Relaxed crystal structures

KFeO2 (P6322), relaxed in r2SCAN+U:
{"group": "P6_322", "cell": {"a": 5.549, "c": 9.714}, "sites": [["Fe", "4f", "1/3", "2/3", 0.0607], ["K", "2b", 0, 0, 0.25], ["K", "2d", "1/3", "2/3", 0.75], ["O", "2c", "1/3", "2/3", 0.25], ["O", "6g", 0.3667, 0, 0]]}

KFeO2 (P6322), relaxed in r2SCAN+U:
{"group": "P6_322", "cell": {"a": 5.875, "c": 10.169}, "sites": [["Fe", "4f", "1/3", "2/3", 0.0696], ["K", "2a", 0, 0, 0], ["K", "2d", "1/3", "2/3", 0.75], ["O", "2c", "1/3", "2/3", 0.25], ["O", "6g", 0.4563, 0, 0]]}

KFeO2 (Ama2), relaxed in r2SCAN+U:
{"group": "Ama2", "cell": {"a": 9.842, "b": 10.081, "c": 5.755}, "sites": [["K", "4a", 0, 0, 0.0078], ["K", "4b", 0.25, 0.1513, 0.5], ["Fe", "8c", 0.0721, 0.3328, 0.0324], ["O", "4a", 0, 0, 0.4725], ["O", "4b", 0.25, 0.3426, 0.1396], ["O", "8c", 0.042, 0.2366, 0.7625]]}

KFeO2 (P212121), relaxed in PBE+U:
{"group": "P2_12_12_1", "cell": {"a": 5.841, "b": 5.811, "c": 7.863}, "sites": [["K", "4a", 0.0999, 0.2275, 0.1345], ["Fe", "4a", 0.0635, 0.2806, 0.6227], ["O", "4a", 0.0302, 0.0756, 0.8058], ["O", "4a", 0.1233, 0.7026, 0.0644]]}
